Relaxed surfaces of Zn9Al3Mg8 (Im-3)

Miller indices refer to the conventional cell with roughly a = 14.0 Å. A slab's termination, or an adsorbate's site, needn't be the most stable one. Unless it was free, the lattice is the bulk crystal's, which may come from another functional.

A (100) slab with Cl added as an adsorbate (24 Al, 1 Cl, 64 Mg and 72 Zn atoms), relaxed in RPBE with the first 110 atoms held:
161
Lattice="14.3049 0 0 0 14.3049 0 0 0 27.195" pbc="T T F"
Mg 1.614 0 6.045
Mg 7.152 0 5.991
Mg 12.691 0 6.045
Al 0 2.575 6.016
Al 0 11.73 6.016
Zn 1.413 4.865 6.122
Zn 12.892 4.865 6.122
Al 2.733 7.152 6.143
Al 11.572 7.152 6.143
Zn 1.413 9.44 6.122
Zn 12.892 9.44 6.122
Mg 4.427 4.453 6.228
Mg 9.878 4.453 6.228
Mg 4.427 9.852 6.228
Mg 9.878 9.852 6.228
Zn 4.539 1.305 6.496
Zn 9.766 1.305 6.496
Zn 7.152 5.766 6.534
Zn 7.152 8.539 6.534
Zn 4.539 13 6.496
Zn 9.766 13 6.496
Mg 0 7.152 6.971
Mg 7.152 2.876 7.064
Mg 7.152 11.429 7.064
Zn 2.293 2.664 7.329
Zn 12.012 2.664 7.329
Zn 5.035 7.152 7.303
Zn 9.27 7.152 7.303
Zn 2.293 11.641 7.329
Zn 12.012 11.641 7.329
Mg 2.867 0 8.81
Mg 11.438 0 8.81
Mg 0 1.405 8.802
Al 4.533 2.727 8.793
Al 9.772 2.727 8.793
Mg 0 4.307 8.764
Zn 5.825 4.967 8.798
Zn 8.48 4.967 8.798
Mg 2.871 5.504 8.785
Mg 11.434 5.504 8.785
Mg 2.871 8.801 8.785
Mg 11.434 8.801 8.785
Zn 5.825 9.338 8.798
Zn 8.48 9.338 8.798
Mg 0 9.998 8.764
Al 4.533 11.578 8.793
Al 9.772 11.578 8.793
Mg 0 12.9 8.802
Mg 5.76 0 8.889
Mg 8.545 0 8.889
Mg 0 7.152 9.998
Zn 5.031 7.152 10.061
Zn 9.274 7.152 10.061
Zn 2.266 2.731 10.179
Zn 12.039 2.731 10.179
Zn 2.266 11.574 10.179
Zn 12.039 11.574 10.179
Mg 7.152 2.817 10.464
Mg 7.152 11.487 10.464
Zn 7.152 5.807 10.96
Zn 7.152 8.498 10.96
Zn 4.408 1.389 11.085
Zn 9.897 1.389 11.085
Zn 4.408 12.916 11.085
Zn 9.897 12.916 11.085
Al 2.776 7.152 11.337
Al 11.529 7.152 11.337
Mg 4.49 4.477 11.434
Mg 9.814 4.477 11.434
Zn 1.372 4.937 11.441
Zn 12.933 4.937 11.441
Zn 1.372 9.368 11.441
Zn 12.933 9.368 11.441
Mg 4.49 9.828 11.434
Mg 9.814 9.828 11.434
Al 0 2.637 11.497
Al 0 11.668 11.497
Mg 1.672 0 11.635
Mg 12.632 0 11.635
Mg 7.152 0 11.709
Mg 0 7.152 12.986
Mg 5.48 7.152 13.06
Mg 8.825 7.152 13.06
Al 7.152 4.515 13.198
Al 7.152 9.789 13.198
Zn 5.781 2.215 13.254
Zn 8.524 2.215 13.254
Mg 2.662 2.676 13.261
Mg 11.643 2.676 13.261
Mg 2.662 11.629 13.261
Mg 11.643 11.629 13.261
Zn 5.781 12.089 13.254
Zn 8.524 12.089 13.254
Al 4.376 0 13.358
Al 9.929 0 13.358
Zn 2.744 5.763 13.61
Zn 11.561 5.763 13.61
Zn 2.744 8.541 13.61
Zn 11.561 8.541 13.61
Zn 0 1.346 13.736
Zn 0 12.959 13.736
Mg 0 4.335 14.231
Mg 0 9.97 14.231
Zn 4.886 4.422 14.516
Zn 9.418 4.422 14.516
Zn 4.886 9.883 14.516
Zn 9.418 9.883 14.516
Zn 2.121 0 14.634
Zn 12.184 0 14.634
Mg 7.152 0 14.697
Mg 1.392 7.153 15.81
Mg 12.913 7.153 15.81
Mg 4.275 1.648 15.927
Mg 10.03 1.648 15.927
Zn 1.329 2.191 15.895
Zn 12.976 2.191 15.895
Mg 7.152 2.815 15.878
Al 2.63 4.429 15.914
Al 11.675 4.429 15.914
Mg 4.288 7.154 15.896
Mg 10.017 7.154 15.896
Mg 7.152 8.552 15.913
Al 2.621 9.888 15.898
Al 11.684 9.888 15.898
Mg 7.153 11.462 15.945
Zn 1.325 12.12 15.893
Zn 12.98 12.12 15.893
Mg 4.275 12.663 15.918
Mg 10.03 12.663 15.918
Mg 7.152 5.741 15.958
Zn 2.109 -0.001 17.384
Zn 12.196 -0.001 17.384
Zn 4.853 4.502 17.401
Zn 9.452 4.502 17.4
Zn 4.854 9.845 17.352
Zn 9.451 9.844 17.352
Mg 0 4.275 17.64
Mg 0 10.038 17.637
Mg 7.153 14.289 17.722
Zn 0 1.387 18.162
Zn 2.616 5.87 18.203
Zn 11.689 5.87 18.203
Zn 2.601 8.468 18.196
Zn 11.704 8.468 18.196
Zn 0 12.92 18.16
Mg 2.71 2.687 18.479
Mg 11.594 2.687 18.479
Mg 2.716 11.615 18.478
Mg 11.588 11.615 18.478
Zn 5.703 2.235 18.568
Zn 8.602 2.235 18.568
Al 7.153 4.405 18.6
Zn 5.732 12.02 18.593
Zn 8.573 12.02 18.593
Al 4.403 14.279 18.561
Al 9.902 14.279 18.562
Mg 0 7.16 18.726
Mg 5.457 7.218 18.698
Mg 8.848 7.217 18.698
Al 7.152 9.76 18.659
Cl 7.153 6.026 20.44

A (100) slab with Cl added as an adsorbate (24 Al, 1 Cl, 64 Mg and 72 Zn atoms), relaxed in RPBE with the first 110 atoms held:
161
Lattice="14.3049 0 0 0 14.3049 0 0 0 27.195" pbc="T T F"
Mg 1.614 0 6.045
Mg 7.152 0 5.991
Mg 12.691 0 6.045
Al 0 2.575 6.016
Al 0 11.73 6.016
Zn 1.413 4.865 6.122
Zn 12.892 4.865 6.122
Al 2.733 7.152 6.143
Al 11.572 7.152 6.143
Zn 1.413 9.44 6.122
Zn 12.892 9.44 6.122
Mg 4.427 4.453 6.228
Mg 9.878 4.453 6.228
Mg 4.427 9.852 6.228
Mg 9.878 9.852 6.228
Zn 4.539 1.305 6.496
Zn 9.766 1.305 6.496
Zn 7.152 5.766 6.534
Zn 7.152 8.539 6.534
Zn 4.539 13 6.496
Zn 9.766 13 6.496
Mg 0 7.152 6.971
Mg 7.152 2.876 7.064
Mg 7.152 11.429 7.064
Zn 2.293 2.664 7.329
Zn 12.012 2.664 7.329
Zn 5.035 7.152 7.303
Zn 9.27 7.152 7.303
Zn 2.293 11.641 7.329
Zn 12.012 11.641 7.329
Mg 2.867 0 8.81
Mg 11.438 0 8.81
Mg 0 1.405 8.802
Al 4.533 2.727 8.793
Al 9.772 2.727 8.793
Mg 0 4.307 8.764
Zn 5.825 4.967 8.798
Zn 8.48 4.967 8.798
Mg 2.871 5.504 8.785
Mg 11.434 5.504 8.785
Mg 2.871 8.801 8.785
Mg 11.434 8.801 8.785
Zn 5.825 9.338 8.798
Zn 8.48 9.338 8.798
Mg 0 9.998 8.764
Al 4.533 11.578 8.793
Al 9.772 11.578 8.793
Mg 0 12.9 8.802
Mg 5.76 0 8.889
Mg 8.545 0 8.889
Mg 0 7.152 9.998
Zn 5.031 7.152 10.061
Zn 9.274 7.152 10.061
Zn 2.266 2.731 10.179
Zn 12.039 2.731 10.179
Zn 2.266 11.574 10.179
Zn 12.039 11.574 10.179
Mg 7.152 2.817 10.464
Mg 7.152 11.487 10.464
Zn 7.152 5.807 10.96
Zn 7.152 8.498 10.96
Zn 4.408 1.389 11.085
Zn 9.897 1.389 11.085
Zn 4.408 12.916 11.085
Zn 9.897 12.916 11.085
Al 2.776 7.152 11.337
Al 11.529 7.152 11.337
Mg 4.49 4.477 11.434
Mg 9.814 4.477 11.434
Zn 1.372 4.937 11.441
Zn 12.933 4.937 11.441
Zn 1.372 9.368 11.441
Zn 12.933 9.368 11.441
Mg 4.49 9.828 11.434
Mg 9.814 9.828 11.434
Al 0 2.637 11.497
Al 0 11.668 11.497
Mg 1.672 0 11.635
Mg 12.632 0 11.635
Mg 7.152 0 11.709
Mg 0 7.152 12.986
Mg 5.48 7.152 13.06
Mg 8.825 7.152 13.06
Al 7.152 4.515 13.198
Al 7.152 9.789 13.198
Zn 5.781 2.215 13.254
Zn 8.524 2.215 13.254
Mg 2.662 2.676 13.261
Mg 11.643 2.676 13.261
Mg 2.662 11.629 13.261
Mg 11.643 11.629 13.261
Zn 5.781 12.089 13.254
Zn 8.524 12.089 13.254
Al 4.376 0 13.358
Al 9.929 0 13.358
Zn 2.744 5.763 13.61
Zn 11.561 5.763 13.61
Zn 2.744 8.541 13.61
Zn 11.561 8.541 13.61
Zn 0 1.346 13.736
Zn 0 12.959 13.736
Mg 0 4.335 14.231
Mg 0 9.97 14.231
Zn 4.886 4.422 14.516
Zn 9.418 4.422 14.516
Zn 4.886 9.883 14.516
Zn 9.418 9.883 14.516
Zn 2.121 0 14.634
Zn 12.184 0 14.634
Mg 7.152 0 14.697
Mg 1.387 7.142 15.805
Mg 12.906 7.164 15.803
Mg 4.311 1.618 15.905
Mg 10.002 1.623 15.911
Zn 1.341 2.204 15.919
Zn 12.948 2.194 15.924
Mg 7.16 2.846 15.942
Al 2.629 4.425 15.901
Mg 7.156 5.748 15.911
Mg 4.28 7.146 15.902
Mg 10 7.203 15.867
Mg 7.139 8.562 15.913
Al 2.634 9.872 15.907
Al 11.679 9.89 15.889
Zn 1.331 12.111 15.897
Zn 12.981 12.118 15.897
Mg 4.286 12.641 15.932
Mg 10.023 12.649 15.929
Al 11.662 4.428 15.962
Mg 7.148 11.464 15.951
Zn 4.874 4.484 17.342
Zn 9.427 4.47 17.392
Zn 4.866 9.819 17.371
Zn 9.433 9.844 17.352
Zn 2.21 14.226 17.38
Zn 12.117 14.229 17.363
Mg 0.018 10.019 17.646
Mg 14.282 4.254 17.696
Mg 7.146 14.281 17.703
Zn 0.02 1.087 17.882
Zn 11.535 6.03 18.106
Zn 2.542 5.803 18.21
Zn 2.631 8.417 18.194
Zn 11.736 8.561 18.233
Zn 0.008 12.795 18.223
Mg 2.838 2.667 18.429
Mg 11.425 2.553 18.511
Mg 2.735 11.565 18.503
Mg 11.583 11.579 18.503
Zn 5.758 2.275 18.569
Zn 8.528 2.263 18.587
Mg 8.74 7.16 18.645
Zn 5.739 12.004 18.615
Zn 8.552 12.004 18.621
Al 4.442 14.293 18.611
Al 9.861 14.274 18.589
Al 7.135 4.576 18.692
Mg 5.523 7.148 18.666
Mg 14.293 7.172 18.714
Al 7.153 9.72 18.695
Cl 13.304 3.198 19.893

A (100) slab with Cl added as an adsorbate (24 Al, 1 Cl, 64 Mg and 72 Zn atoms), relaxed in RPBE with the first 110 atoms held:
161
Lattice="14.3049 0 0 0 14.3049 0 0 0 27.195" pbc="T T F"
Mg 1.614 0 6.045
Mg 7.152 0 5.991
Mg 12.691 0 6.045
Al 0 2.575 6.016
Al 0 11.73 6.016
Zn 1.413 4.865 6.122
Zn 12.892 4.865 6.122
Al 2.733 7.152 6.143
Al 11.572 7.152 6.143
Zn 1.413 9.44 6.122
Zn 12.892 9.44 6.122
Mg 4.427 4.453 6.228
Mg 9.878 4.453 6.228
Mg 4.427 9.852 6.228
Mg 9.878 9.852 6.228
Zn 4.539 1.305 6.496
Zn 9.766 1.305 6.496
Zn 7.152 5.766 6.534
Zn 7.152 8.539 6.534
Zn 4.539 13 6.496
Zn 9.766 13 6.496
Mg 0 7.152 6.971
Mg 7.152 2.876 7.064
Mg 7.152 11.429 7.064
Zn 2.293 2.664 7.329
Zn 12.012 2.664 7.329
Zn 5.035 7.152 7.303
Zn 9.27 7.152 7.303
Zn 2.293 11.641 7.329
Zn 12.012 11.641 7.329
Mg 2.867 0 8.81
Mg 11.438 0 8.81
Mg 0 1.405 8.802
Al 4.533 2.727 8.793
Al 9.772 2.727 8.793
Mg 0 4.307 8.764
Zn 5.825 4.967 8.798
Zn 8.48 4.967 8.798
Mg 2.871 5.504 8.785
Mg 11.434 5.504 8.785
Mg 2.871 8.801 8.785
Mg 11.434 8.801 8.785
Zn 5.825 9.338 8.798
Zn 8.48 9.338 8.798
Mg 0 9.998 8.764
Al 4.533 11.578 8.793
Al 9.772 11.578 8.793
Mg 0 12.9 8.802
Mg 5.76 0 8.889
Mg 8.545 0 8.889
Mg 0 7.152 9.998
Zn 5.031 7.152 10.061
Zn 9.274 7.152 10.061
Zn 2.266 2.731 10.179
Zn 12.039 2.731 10.179
Zn 2.266 11.574 10.179
Zn 12.039 11.574 10.179
Mg 7.152 2.817 10.464
Mg 7.152 11.487 10.464
Zn 7.152 5.807 10.96
Zn 7.152 8.498 10.96
Zn 4.408 1.389 11.085
Zn 9.897 1.389 11.085
Zn 4.408 12.916 11.085
Zn 9.897 12.916 11.085
Al 2.776 7.152 11.337
Al 11.529 7.152 11.337
Mg 4.49 4.477 11.434
Mg 9.814 4.477 11.434
Zn 1.372 4.937 11.441
Zn 12.933 4.937 11.441
Zn 1.372 9.368 11.441
Zn 12.933 9.368 11.441
Mg 4.49 9.828 11.434
Mg 9.814 9.828 11.434
Al 0 2.637 11.497
Al 0 11.668 11.497
Mg 1.672 0 11.635
Mg 12.632 0 11.635
Mg 7.152 0 11.709
Mg 0 7.152 12.986
Mg 5.48 7.152 13.06
Mg 8.825 7.152 13.06
Al 7.152 4.515 13.198
Al 7.152 9.789 13.198
Zn 5.781 2.215 13.254
Zn 8.524 2.215 13.254
Mg 2.662 2.676 13.261
Mg 11.643 2.676 13.261
Mg 2.662 11.629 13.261
Mg 11.643 11.629 13.261
Zn 5.781 12.089 13.254
Zn 8.524 12.089 13.254
Al 4.376 0 13.358
Al 9.929 0 13.358
Zn 2.744 5.763 13.61
Zn 11.561 5.763 13.61
Zn 2.744 8.541 13.61
Zn 11.561 8.541 13.61
Zn 0 1.346 13.736
Zn 0 12.959 13.736
Mg 0 4.335 14.231
Mg 0 9.97 14.231
Zn 4.886 4.422 14.516
Zn 9.418 4.422 14.516
Zn 4.886 9.883 14.516
Zn 9.418 9.883 14.516
Zn 2.121 0 14.634
Zn 12.184 0 14.634
Mg 7.152 0 14.697
Mg 1.394 7.145 15.811
Mg 12.916 7.161 15.807
Mg 10.041 1.622 15.928
Zn 1.342 2.19 15.919
Zn 12.973 2.187 15.893
Mg 7.187 2.854 15.867
Al 2.629 4.423 15.914
Al 11.686 4.428 15.902
Mg 7.151 5.761 15.911
Mg 4.285 7.152 15.899
Mg 10.022 7.164 15.893
Mg 7.15 8.579 15.924
Al 2.627 9.875 15.906
Al 11.677 9.881 15.91
Zn 1.335 12.113 15.886
Zn 12.978 12.117 15.897
Mg 4.283 12.644 15.915
Mg 10.031 12.661 15.934
Mg 4.269 1.652 15.994
Mg 7.135 11.488 15.984
Zn 2.164 14.29 17.341
Zn 4.85 4.489 17.395
Zn 9.461 4.507 17.37
Zn 4.859 9.848 17.38
Zn 9.44 9.837 17.38
Zn 12.191 14.293 17.392
Mg 0.007 4.264 17.633
Mg 14.303 10.034 17.635
Mg 7.131 14.276 17.741
Zn 0.005 1.353 18.112
Zn 0.022 12.928 18.144
Zn 2.608 5.843 18.214
Zn 11.714 5.856 18.198
Zn 2.614 8.445 18.198
Zn 11.697 8.455 18.203
Zn 5.867 2.309 18.415
Zn 8.592 2.278 18.542
Mg 11.581 2.685 18.475
Mg 2.719 11.612 18.479
Mg 11.587 11.616 18.495
Mg 2.699 2.708 18.606
Zn 5.69 12.045 18.646
Zn 8.585 12.021 18.633
Al 9.897 14.289 18.575
Al 4.369 0.032 18.728
Al 7.18 4.602 18.674
Mg 0.005 7.151 18.735
Mg 5.538 7.171 18.666
Mg 8.771 7.174 18.661
Al 7.146 9.76 18.704
Cl 3.523 1.34 20.581

A (100) slab with Cl added as an adsorbate (24 Al, 1 Cl, 64 Mg and 72 Zn atoms), relaxed in RPBE with the first 110 atoms held:
161
Lattice="14.3049 0 0 0 14.3049 0 0 0 27.195" pbc="T T F"
Mg 1.614 0 6.045
Mg 7.152 0 5.991
Mg 12.691 0 6.045
Al 0 2.575 6.016
Al 0 11.73 6.016
Zn 1.413 4.865 6.122
Zn 12.892 4.865 6.122
Al 2.733 7.152 6.143
Al 11.572 7.152 6.143
Zn 1.413 9.44 6.122
Zn 12.892 9.44 6.122
Mg 4.427 4.453 6.228
Mg 9.878 4.453 6.228
Mg 4.427 9.852 6.228
Mg 9.878 9.852 6.228
Zn 4.539 1.305 6.496
Zn 9.766 1.305 6.496
Zn 7.152 5.766 6.534
Zn 7.152 8.539 6.534
Zn 4.539 13 6.496
Zn 9.766 13 6.496
Mg 0 7.152 6.971
Mg 7.152 2.876 7.064
Mg 7.152 11.429 7.064
Zn 2.293 2.664 7.329
Zn 12.012 2.664 7.329
Zn 5.035 7.152 7.303
Zn 9.27 7.152 7.303
Zn 2.293 11.641 7.329
Zn 12.012 11.641 7.329
Mg 2.867 0 8.81
Mg 11.438 0 8.81
Mg 0 1.405 8.802
Al 4.533 2.727 8.793
Al 9.772 2.727 8.793
Mg 0 4.307 8.764
Zn 5.825 4.967 8.798
Zn 8.48 4.967 8.798
Mg 2.871 5.504 8.785
Mg 11.434 5.504 8.785
Mg 2.871 8.801 8.785
Mg 11.434 8.801 8.785
Zn 5.825 9.338 8.798
Zn 8.48 9.338 8.798
Mg 0 9.998 8.764
Al 4.533 11.578 8.793
Al 9.772 11.578 8.793
Mg 0 12.9 8.802
Mg 5.76 0 8.889
Mg 8.545 0 8.889
Mg 0 7.152 9.998
Zn 5.031 7.152 10.061
Zn 9.274 7.152 10.061
Zn 2.266 2.731 10.179
Zn 12.039 2.731 10.179
Zn 2.266 11.574 10.179
Zn 12.039 11.574 10.179
Mg 7.152 2.817 10.464
Mg 7.152 11.487 10.464
Zn 7.152 5.807 10.96
Zn 7.152 8.498 10.96
Zn 4.408 1.389 11.085
Zn 9.897 1.389 11.085
Zn 4.408 12.916 11.085
Zn 9.897 12.916 11.085
Al 2.776 7.152 11.337
Al 11.529 7.152 11.337
Mg 4.49 4.477 11.434
Mg 9.814 4.477 11.434
Zn 1.372 4.937 11.441
Zn 12.933 4.937 11.441
Zn 1.372 9.368 11.441
Zn 12.933 9.368 11.441
Mg 4.49 9.828 11.434
Mg 9.814 9.828 11.434
Al 0 2.637 11.497
Al 0 11.668 11.497
Mg 1.672 0 11.635
Mg 12.632 0 11.635
Mg 7.152 0 11.709
Mg 0 7.152 12.986
Mg 5.48 7.152 13.06
Mg 8.825 7.152 13.06
Al 7.152 4.515 13.198
Al 7.152 9.789 13.198
Zn 5.781 2.215 13.254
Zn 8.524 2.215 13.254
Mg 2.662 2.676 13.261
Mg 11.643 2.676 13.261
Mg 2.662 11.629 13.261
Mg 11.643 11.629 13.261
Zn 5.781 12.089 13.254
Zn 8.524 12.089 13.254
Al 4.376 0 13.358
Al 9.929 0 13.358
Zn 2.744 5.763 13.61
Zn 11.561 5.763 13.61
Zn 2.744 8.541 13.61
Zn 11.561 8.541 13.61
Zn 0 1.346 13.736
Zn 0 12.959 13.736
Mg 0 4.335 14.231
Mg 0 9.97 14.231
Zn 4.886 4.422 14.516
Zn 9.418 4.422 14.516
Zn 4.886 9.883 14.516
Zn 9.418 9.883 14.516
Zn 2.121 0 14.634
Zn 12.184 0 14.634
Mg 7.152 0 14.697
Mg 1.392 7.159 15.806
Mg 12.912 7.159 15.806
Mg 4.299 1.632 15.914
Mg 10.006 1.632 15.914
Zn 1.339 2.194 15.914
Zn 12.966 2.194 15.914
Al 2.635 4.424 15.93
Al 11.67 4.424 15.93
Mg 7.152 5.752 15.913
Mg 4.287 7.17 15.895
Mg 10.018 7.17 15.895
Mg 7.152 8.567 15.918
Al 2.633 9.889 15.895
Al 11.672 9.889 15.895
Zn 1.329 12.116 15.895
Zn 12.976 12.116 15.895
Mg 4.281 12.659 15.933
Mg 10.024 12.659 15.933
Mg 7.152 2.848 15.953
Mg 7.152 11.473 15.956
Zn 4.868 4.491 17.384
Zn 9.437 4.491 17.384
Zn 4.871 9.847 17.362
Zn 9.434 9.847 17.362
Zn 2.189 14.246 17.368
Zn 12.116 14.246 17.368
Mg 0 4.371 17.565
Mg 0 10.027 17.641
Mg 7.152 0.004 17.714
Zn 0 1.104 17.906
Zn 2.645 5.915 18.17
Zn 11.66 5.915 18.17
Zn 2.608 8.494 18.205
Zn 11.697 8.494 18.205
Zn 0 12.808 18.211
Mg 2.776 2.648 18.464
Mg 11.529 2.648 18.464
Mg 2.728 11.586 18.498
Mg 11.577 11.586 18.498
Al 4.428 0.007 18.601
Al 9.877 0.007 18.601
Zn 5.745 2.29 18.594
Zn 8.56 2.29 18.594
Zn 5.744 12.027 18.612
Zn 8.561 12.027 18.612
Al 7.152 4.585 18.698
Mg 0 7.197 18.737
Mg 5.544 7.167 18.66
Mg 8.761 7.167 18.66
Al 7.152 9.737 18.697
Cl 0 2.962 19.746

A (100) slab (24 Al, 64 Mg and 72 Zn atoms), relaxed in RPBE with the first 110 atoms held:
160
Lattice="14.3049 0 0 0 14.3049 0 0 0 27.195" pbc="T T F"
Mg 1.614 0 6.045
Mg 7.152 0 5.991
Mg 12.691 0 6.045
Al 0 2.575 6.016
Al 0 11.73 6.016
Zn 1.413 4.865 6.122
Zn 12.892 4.865 6.122
Al 2.733 7.152 6.143
Al 11.572 7.152 6.143
Zn 1.413 9.44 6.122
Zn 12.892 9.44 6.122
Mg 4.427 4.453 6.228
Mg 9.878 4.453 6.228
Mg 4.427 9.852 6.228
Mg 9.878 9.852 6.228
Zn 4.539 1.305 6.496
Zn 9.766 1.305 6.496
Zn 7.152 5.766 6.534
Zn 7.152 8.539 6.534
Zn 4.539 13 6.496
Zn 9.766 13 6.496
Mg 0 7.152 6.971
Mg 7.152 2.876 7.064
Mg 7.152 11.429 7.064
Zn 2.293 2.664 7.329
Zn 12.012 2.664 7.329
Zn 5.035 7.152 7.303
Zn 9.27 7.152 7.303
Zn 2.293 11.641 7.329
Zn 12.012 11.641 7.329
Mg 2.867 0 8.81
Mg 11.438 0 8.81
Mg 0 1.405 8.802
Al 4.533 2.727 8.793
Al 9.772 2.727 8.793
Mg 0 4.307 8.764
Zn 5.825 4.967 8.798
Zn 8.48 4.967 8.798
Mg 2.871 5.504 8.785
Mg 11.434 5.504 8.785
Mg 2.871 8.801 8.785
Mg 11.434 8.801 8.785
Zn 5.825 9.338 8.798
Zn 8.48 9.338 8.798
Mg 0 9.998 8.764
Al 4.533 11.578 8.793
Al 9.772 11.578 8.793
Mg 0 12.9 8.802
Mg 5.76 0 8.889
Mg 8.545 0 8.889
Mg 0 7.152 9.998
Zn 5.031 7.152 10.061
Zn 9.274 7.152 10.061
Zn 2.266 2.731 10.179
Zn 12.039 2.731 10.179
Zn 2.266 11.574 10.179
Zn 12.039 11.574 10.179
Mg 7.152 2.817 10.464
Mg 7.152 11.487 10.464
Zn 7.152 5.807 10.96
Zn 7.152 8.498 10.96
Zn 4.408 1.389 11.085
Zn 9.897 1.389 11.085
Zn 4.408 12.916 11.085
Zn 9.897 12.916 11.085
Al 2.776 7.152 11.337
Al 11.529 7.152 11.337
Mg 4.49 4.477 11.434
Mg 9.814 4.477 11.434
Zn 1.372 4.937 11.441
Zn 12.933 4.937 11.441
Zn 1.372 9.368 11.441
Zn 12.933 9.368 11.441
Mg 4.49 9.828 11.434
Mg 9.814 9.828 11.434
Al 0 2.637 11.497
Al 0 11.668 11.497
Mg 1.672 0 11.635
Mg 12.632 0 11.635
Mg 7.152 0 11.709
Mg 0 7.152 12.986
Mg 5.48 7.152 13.06
Mg 8.825 7.152 13.06
Al 7.152 4.515 13.198
Al 7.152 9.789 13.198
Zn 5.781 2.215 13.254
Zn 8.524 2.215 13.254
Mg 2.662 2.676 13.261
Mg 11.643 2.676 13.261
Mg 2.662 11.629 13.261
Mg 11.643 11.629 13.261
Zn 5.781 12.089 13.254
Zn 8.524 12.089 13.254
Al 4.376 0 13.358
Al 9.929 0 13.358
Zn 2.744 5.763 13.61
Zn 11.561 5.763 13.61
Zn 2.744 8.541 13.61
Zn 11.561 8.541 13.61
Zn 0 1.346 13.736
Zn 0 12.959 13.736
Mg 0 4.335 14.231
Mg 0 9.97 14.231
Zn 4.886 4.422 14.516
Zn 9.418 4.422 14.516
Zn 4.886 9.883 14.516
Zn 9.418 9.883 14.516
Zn 2.121 0 14.634
Zn 12.184 0 14.634
Mg 7.152 0 14.697
Mg 1.391 7.148 15.807
Mg 12.913 7.151 15.808
Mg 4.28 1.638 15.924
Mg 10.024 1.638 15.924
Zn 1.329 2.186 15.898
Zn 12.974 2.186 15.899
Mg 7.152 2.839 15.946
Al 2.626 4.423 15.904
Al 11.677 4.424 15.909
Mg 7.151 5.745 15.912
Mg 4.284 7.153 15.894
Mg 10.019 7.154 15.894
Mg 7.153 8.56 15.913
Al 2.626 9.878 15.91
Al 11.679 9.878 15.907
Mg 7.151 11.465 15.947
Zn 1.328 12.117 15.899
Zn 12.976 12.116 15.899
Mg 4.277 12.661 15.927
Mg 10.027 12.66 15.924
Zn 4.861 4.477 17.367
Zn 9.441 4.48 17.37
Zn 4.862 9.822 17.374
Zn 9.444 9.824 17.371
Zn 2.112 14.3 17.393
Zn 12.191 14.298 17.393
Mg 14.303 4.27 17.636
Mg 0.001 10.029 17.644
Mg 7.151 14.302 17.727
Zn -0.001 1.376 18.152
Zn 2.607 5.845 18.2
Zn 11.69 5.855 18.198
Zn 2.612 8.441 18.199
Zn 11.699 8.45 18.203
Zn 0 12.912 18.165
Mg 2.722 2.692 18.475
Mg 11.579 2.687 18.478
Mg 2.722 11.607 18.483
Mg 11.581 11.604 18.48
Zn 5.731 2.279 18.588
Zn 8.571 2.28 18.589
Zn 5.733 12.02 18.595
Zn 8.571 12.02 18.591
Al 4.411 14.302 18.568
Al 9.891 14.3 18.565
Al 7.151 4.564 18.687
Mg 0.001 7.147 18.73
Mg 5.54 7.149 18.657
Mg 8.763 7.151 18.657
Al 7.153 9.736 18.691
